Relaxed surfaces of Mg2GaSbN4 (Pmn21)

Miller indices refer to the conventional cell with roughly a = 6.6 Å, b = 5.9 Å, c = 5.4 Å. A slab's termination, or an adsorbate's site, needn't be the most stable one. Unless it was free, the lattice is the bulk crystal's, which may come from another functional.

A (211) slab (10 Ga, 20 Mg, 40 N and 10 Sb atoms), relaxed in r2SCAN with the first 28 atoms held:
80
Lattice="7.9365 0 0 -0.7515 10.2628 0 0 0 26.5712" pbc="T T F"
Mg 2.875 4.591 11.244
Mg 6.467 9.725 11.247
Sb 5.062 1.986 11.279
Ga 0.7 7.132 11.267
N 6.913 1.442 11.731
N 2.51 6.567 11.736
N 4.74 3.885 11.847
N 0.396 9.001 11.83
N 3.755 0.827 12.241
N 1.417 3.418 12.204
N 7.35 6.004 12.203
N 5.01 8.564 12.222
Mg 2.519 2.065 13.344
Sb 0.293 4.637 13.336
Mg 6.112 7.194 13.341
Ga 3.906 9.756 13.346
Mg 7.219 1.55 13.765
Ga 5.044 4.091 13.788
Mg 2.875 6.684 13.768
Sb 0.718 9.208 13.801
N 6.854 3.526 14.257
N 2.569 8.663 14.252
N 1.148 0.844 14.369
N 4.74 5.96 14.351
N 5.761 0.377 14.726
N 3.758 2.963 14.724
N 1.417 5.523 14.743
N -0.589 8.048 14.762
N 7.654 1.946 7.24
N 2.218 6.153 7.434
N 0.094 8.945 7.447
N 5.48 4.89 7.557
Mg 6.208 3.056 8.111
Sb 0.224 0.353 8.228
Ga 3.845 5.451 8.233
Mg 1.66 7.978 8.175
Mg 6.532 7.633 8.544
Sb 0.986 5.114 8.709
Mg 2.818 2.333 8.882
Ga 4.277 10.185 9.104
N 5.978 9.549 9.242
N 4.753 1.787 9.257
N 2.668 4.232 9.305
N 0.274 6.841 9.445
N 7.504 3.888 9.567
N 4.986 6.514 9.591
N 2.924 8.976 9.592
N 1.372 1.205 9.721
Mg 6.19 5.16 10.662
Ga 0.355 2.521 10.77
Sb 3.897 7.649 10.791
Mg 1.726 10.164 10.826
Sb 4.61 1.558 15.839
Mg 2.475 4.148 15.868
Ga 0.33 6.738 15.877
Mg 6.158 9.316 15.878
Ga 1.415 1.081 16.327
Mg 7.235 3.665 16.292
Sb 5.098 6.187 16.301
Mg 2.854 8.764 16.319
N 3.231 0.481 16.78
N 6.915 5.633 16.782
N 1.13 2.914 16.85
N 4.73 8.052 16.864
N 5.725 2.534 17.233
N 3.787 5.076 17.318
N 1.399 7.583 17.279
N -0.577 10.215 17.312
Ga 4.332 3.48 18.147
Mg 2.42 6.159 18.321
Mg 6.804 1.165 18.374
Sb 0.473 8.964 18.55
Ga 5.36 8.624 18.626
Mg 7.468 6.013 18.708
Mg 3.632 0.66 18.863
Sb 1.284 3.08 18.949
N 4.673 10.197 19.147
N 1.118 4.997 19.229
N 6.904 7.822 19.229
N 3.208 2.582 19.261

A (111) slab (8 Ga, 16 Mg, 32 N and 8 Sb atoms), relaxed in r2SCAN with the first 23 atoms held:
64
Lattice="7.9365 0 0 3.5925 7.6491 0 0 0 27.5511" pbc="T T F"
Mg 7.219 1.74 11.444
Ga 8.25 7.309 11.726
N 3.758 3.39 11.883
N 1.148 1.272 12.246
Sb 5.062 6.941 12.336
Mg 2.519 4.888 12.565
N 5.761 0.949 12.737
N 6.913 6.576 12.941
Mg 7.219 4.548 13.137
Sb 4.637 2.473 13.404
N 3.755 6.163 13.625
N 9.084 4.057 13.926
Ga 1.451 2.107 14.011
Mg 6.863 0.047 14.259
N 5.761 3.773 14.44
N 3.261 1.727 14.64
Mg 7.219 7.349 14.826
Ga 4.658 5.269 15.109
N 8.101 1.35 15.266
N 9.084 6.881 15.629
Sb 9.406 4.901 15.718
Mg 6.863 2.848 15.948
N 5.761 6.558 16.12
N 4.723 0.454 7.234
Ga 8.868 6.346 7.586
Mg 4.666 5.571 7.704
N 4.986 7.592 7.825
N 10.53 5.56 7.887
Mg 2.72 3.608 8.171
N 7.367 5.427 8.402
Ga 8.448 1.298 8.624
N 4.646 3.436 8.798
Sb 5.083 1.457 8.886
Mg 6.351 7.035 9.198
N 9.256 2.864 9.37
N 6.878 0.923 9.59
Mg 10.784 6.51 9.757
Sb 8.151 4.472 9.952
N 3.85 0.671 10.284
N 4.779 6.111 10.516
Ga 5.018 4.159 10.617
Mg 2.53 2.085 10.923
N 9.303 5.75 11.039
N 6.815 3.75 11.236
N 3.32 4.587 16.352
Mg 3.665 2.544 16.508
Sb 1.05 0.427 16.817
N 8.117 4.086 16.955
N 5.468 1.973 17.337
Ga 9.374 7.646 17.44
Mg 6.832 5.625 17.58
N 2.26 1.651 17.844
N 11.2 7.488 18.161
Mg 3.607 5.424 18.315
Ga 9.145 3.18 18.378
N 8.119 6.742 18.702
N 5.461 4.962 18.907
Sb 5.771 3.086 19.101
Mg 3.676 0.866 19.18
N 2.155 4.526 19.343
N 7.727 3.01 19.683
Mg 7.227 0.968 19.879
Sb 8.447 5.254 20.154
N 5.242 1.559 20.256

A (011) slab (6 Ga, 12 Mg, 24 N and 6 Sb atoms), relaxed in r2SCAN with the first 22 atoms held:
48
Lattice="6.55 0 0 0 7.9365 0 0 0 26.7584" pbc="T T F"
N 1.649 6.789 11.11
N 4.901 6.789 11.11
Ga 0 3.279 11.498
Sb 3.275 3.3 11.482
N 1.626 2.175 11.698
N 4.924 2.175 11.698
Sb 0 6.467 12.209
Ga 3.275 6.485 12.19
N 0 4.616 12.917
N 3.275 4.675 12.925
Mg 1.639 1.073 13.467
Mg 4.911 1.073 13.467
N 0 7.774 13.716
N 3.275 7.771 13.656
Mg 1.636 4.31 14.132
Mg 4.914 4.31 14.132
N 1.649 2.445 15.061
N 4.901 2.445 15.061
Ga 0 6.871 15.448
Sb 3.275 6.892 15.432
N 1.626 5.767 15.648
N 4.924 5.767 15.648
N 1.652 3.962 7.671
N 4.898 3.962 7.671
Sb 0 3.022 8.282
Ga 3.275 3.13 8.253
N 0 1.179 8.956
N 3.275 1.5 9.189
Mg 1.604 5.346 9.447
Mg 4.946 5.346 9.447
N 0 4.274 9.925
N 3.275 4.397 9.885
Mg 1.626 0.78 10.1
Mg 4.924 0.78 10.1
Sb 0 2.085 16.118
Ga 3.275 2.145 16.168
N 0 0.242 16.927
N 3.275 0.306 16.886
Mg 1.657 4.422 17.157
Mg 4.893 4.422 17.157
N 3.275 3.413 17.644
N 0 3.418 17.661
Mg 1.682 0.233 18.084
Mg 4.868 0.233 18.084
Ga 0 2.262 19.283
N 1.667 1.529 19.576
N 4.883 1.529 19.576
Sb 3.275 2.782 19.659

A (302) slab (14 Ga, 28 Mg, 56 N and 14 Sb atoms), relaxed in r2SCAN with the first 43 atoms held:
112
Lattice="5.8716 0 0 0 20.6934 0 0 0 26.1539" pbc="T T F"
N 1.032 7.678 11.018
Ga 3.889 10.329 10.981
N 4.84 18.04 11.036
Sb 2.009 20.674 10.983
N 2.017 4.679 11.371
Mg 4.898 7.247 11.388
N 3.816 14.99 11.4
Mg 0.974 17.592 11.385
Sb 3.863 4.12 11.828
Ga 1.983 14.469 11.827
N 1.032 1.486 11.882
N 4.84 11.818 11.864
Mg 4.898 1.038 12.23
N 3.854 8.819 12.216
Mg 0.974 11.387 12.233
N 2.056 19.13 12.245
N 4.84 5.626 12.727
Sb 2.009 8.26 12.673
N 1.032 15.958 12.709
Ga 3.889 18.608 12.672
N 3.816 2.577 13.09
Mg 0.974 5.178 13.075
N 2.017 12.959 13.061
Mg 4.898 15.527 13.078
Ga 1.983 2.055 13.517
Sb 3.863 12.4 13.518
N 1.032 9.766 13.572
N 4.84 20.098 13.554
N 2.056 6.717 13.935
Mg 4.898 9.318 13.921
N 3.854 17.099 13.906
Mg 0.974 19.667 13.924
N 1.032 3.545 14.399
Ga 3.889 6.195 14.362
N 4.84 13.906 14.417
Sb 2.009 16.54 14.363
N 2.017 0.546 14.751
Mg 4.898 3.114 14.769
N 3.816 10.857 14.78
Mg 0.974 13.458 14.766
N 4.84 7.685 15.244
Ga 1.983 10.335 15.207
Sb 3.863 20.68 15.208
N 5.324 10.89 4.91
N 5.182 10.974 5.992
N 2.348 15.391 7.059
Mg 3.706 16.953 7.15
Sb 1.229 3.711 7.45
N 5.462 2.407 7.826
Ga 3.634 14.429 7.855
N 3.754 18.792 7.918
Mg 0.972 0.983 8.158
Mg 5.003 11.333 8.217
Sb 3.714 8.27 8.372
N 4.878 15.801 8.541
N 0.94 5.379 8.602
Mg 1.035 15.502 8.654
Ga 2.152 18.67 8.728
N 2.222 2.449 8.792
N 3.788 12.791 8.777
Mg 4.896 5.146 8.991
Ga 4.06 2.172 9.143
Sb 1.817 12.289 9.186
N 4.867 9.704 9.365
N 0.972 20.037 9.358
Mg 4.81 19.557 9.51
N 3.772 6.706 9.67
N 1.981 17.034 9.735
Mg 0.963 9.233 9.752
Ga 1.932 6.107 10.044
Sb 3.891 16.534 10.132
N 1.068 13.883 10.189
N 4.878 3.569 10.285
N 3.881 0.506 10.449
Mg 1.036 3.122 10.416
N 2.053 10.789 10.544
Mg 4.895 13.479 10.51
N 1.021 18.052 15.318
Mg 0.93 7.36 15.482
N 3.85 4.697 15.697
N 1.971 15.062 15.666
Mg 4.873 17.564 15.687
N 4.834 1.476 16.108
Sb 1.978 4.197 16.05
Ga 3.851 14.503 16.052
Mg 0.965 1.313 16.236
N 1.137 11.727 16.241
Mg 4.923 11.513 16.45
N 3.789 19.209 16.522
N 2.091 8.638 16.751
Ga 2.146 18.228 16.815
N 0.936 5.701 16.902
Sb 4.152 8.407 17.005
N 4.642 16.011 17.009
N 2.063 2.614 17.349
N 4.065 13.084 17.278
Mg 0.674 15.357 17.323
Ga 3.957 2.369 17.586
Mg 4.865 5.183 17.582
Mg 1.061 10.162 17.735
Ga 2.117 6.814 17.799
N 4.986 9.926 17.766
N 3.868 6.835 18.247
Sb 2.394 12.672 18.174
N 2.46 17.688 18.547
Mg 3.982 19.059 18.535
N 4.918 3.447 18.64
N 1.924 14.584 18.642
Sb 3.499 15.898 18.823
Mg 0.778 2.665 18.906
N 5.494 20.388 19.113
N 0.486 0.459 19.166

A (100) slab (4 Ga, 8 Mg, 16 N and 4 Sb atoms), relaxed in r2SCAN with the first 16 atoms held:
32
Lattice="5.3396 0 0 0 5.8716 0 0 0 25.7941" pbc="T T F"
Sb 0.025 2.009 10.435
N 2.019 2.056 10.435
Ga 2.693 3.889 10.435
N 4.643 3.854 10.435
Mg 2.666 0.974 12.074
N 4.768 1.032 12.084
N 2.098 4.84 12.061
Mg 5.336 4.898 12.071
Ga 0.023 1.983 13.71
N 1.973 2.017 13.71
N 4.689 3.816 13.71
Sb 2.695 3.863 13.71
Mg 2.666 0.974 15.346
N 4.768 1.032 15.336
Mg 5.336 4.898 15.349
N 2.098 4.84 15.359
N 1.914 2.048 7.135
Sb 2.625 3.924 7.065
N 4.582 3.768 7.215
Ga 0.101 2.15 7.4
Mg 2.656 0.979 8.739
N 4.746 1.03 8.785
N 2.082 4.853 8.821
Mg 5.324 4.917 8.764
Sb 0.009 1.983 17.031
N 2.013 2.064 17.022
N 4.632 3.841 17.024
Ga 2.674 3.909 17.033
Mg 2.742 0.905 18.541
N 2.033 4.917 18.487
Mg 0.036 4.975 18.542
N 4.747 1.003 18.609

A (312) slab (14 Ga, 28 Mg, 56 N and 14 Sb atoms), relaxed in r2SCAN with the first 46 atoms held:
112
Lattice="10.2903 0 0 3.9299 12.287 0 0 0 26.9096" pbc="T T F"
N 12.105 6.929 11.238
Ga 10.992 11.435 11.207
Mg 5.226 1.848 11.318
N 10.296 9.612 11.304
Mg 9.807 1.084 11.592
N 4.48 8.703 11.629
Sb 7.953 3.839 11.728
N 12.878 11.482 11.791
Sb 2.191 3.002 12.027
N 7.235 10.807 12.033
N 1.513 1.141 12.098
Mg 10.658 5.722 12.128
N 6.031 0.292 12.402
Mg 4.949 4.958 12.401
Ga 3.084 7.691 12.546
N 4.108 3.064 12.621
Ga 7.642 6.895 12.831
N 8.755 2.389 12.862
N 6.945 5.072 12.928
Mg 5.805 9.595 12.943
Mg 10.386 8.83 13.216
N 11.42 4.163 13.253
N 9.528 6.942 13.415
Sb 8.533 11.586 13.352
N 3.885 6.267 13.657
N 12.382 8.888 13.722
Sb 13.061 10.749 13.651
Mg 7.308 1.182 13.752
Mg 1.599 0.418 14.025
N 6.61 8.039 14.026
Ga 10.024 3.151 14.17
N 4.687 10.811 14.245
Ga 4.291 2.354 14.455
N 9.335 10.136 14.486
N 3.595 0.532 14.552
Mg 2.455 5.055 14.567
Mg 7.036 4.29 14.84
N 12 11.91 14.877
N 6.178 2.402 15.04
Sb 5.183 7.045 14.976
N 10.825 1.727 15.281
N 9.032 4.348 15.347
Sb 9.71 6.209 15.276
Mg 7.887 8.929 15.376
Mg 12.468 8.164 15.65
N 3.26 3.498 15.651
N 8.927 0.394 7.436
N 1.214 2.582 7.963
Ga 3.472 7.812 8.238
Mg 12.041 11.113 8.202
Ga 9.061 8.979 8.26
Sb 10.516 0.921 8.394
Sb 4.93 0.036 8.514
Mg 6.026 10.197 8.471
N 5.323 8.35 8.603
N 8.036 10.331 8.743
N 10.033 7.592 8.783
Mg 2.997 2.621 8.86
Mg 7.74 1.586 9.078
N 12.721 9.403 9.064
Ga 5.381 4.104 9.342
N 10.658 12.046 9.396
N 5.101 11.64 9.502
Ga 10.578 3.485 9.59
Mg 8.707 6.441 9.827
N 3.856 1.011 9.929
N 9.541 1.934 9.858
Mg 2.88 5.673 9.964
Sb 11.373 8.418 10.124
N 2.077 3.875 10.275
N 6.671 3.06 10.36
Sb 5.564 7.549 10.393
N 4.886 5.692 10.454
Mg 3.746 10.321 10.464
N 9.411 4.814 10.67
Mg 8.275 9.574 10.851
Ga 6.414 12.283 10.854
N 7.497 7.621 10.969
Ga 10.604 10.968 15.768
N 11.591 6.328 15.869
N 6.044 5.615 16.109
Ga 4.938 10.078 16.061
Mg 9.377 0.48 16.233
N 4.187 8.283 16.188
N 8.7 7.349 16.539
Mg 7.67 12.043 16.473
Sb 1.877 2.426 16.656
N 6.757 10.146 16.698
Sb 6.333 1.837 17.02
Mg 4.541 4.419 17.014
N 11.372 9.535 16.957
N 9.678 12.159 16.968
Mg 9.33 3.349 17.105
Ga 7.099 6.709 17.281
N 3.826 11.148 17.335
N 8.256 1.728 17.375
Ga 1.822 5.305 17.494
N 2.625 0.962 17.653
N 11.15 3.748 17.747
Mg 9.882 8.382 17.791
N 3.453 5.692 18.095
Mg 4.379 7.388 18.141
Sb 12.749 10.12 18.321
Mg 5.364 11.917 18.39
N 6.319 7.615 18.64
Mg 9.841 11.138 18.63
Sb 6.933 9.533 18.75
N 8.879 9.516 19.038
N 0.538 0.798 20.159
N 3.962 7.445 20.699
N 10.493 1.548 20.879
N 3.937 7.068 21.725
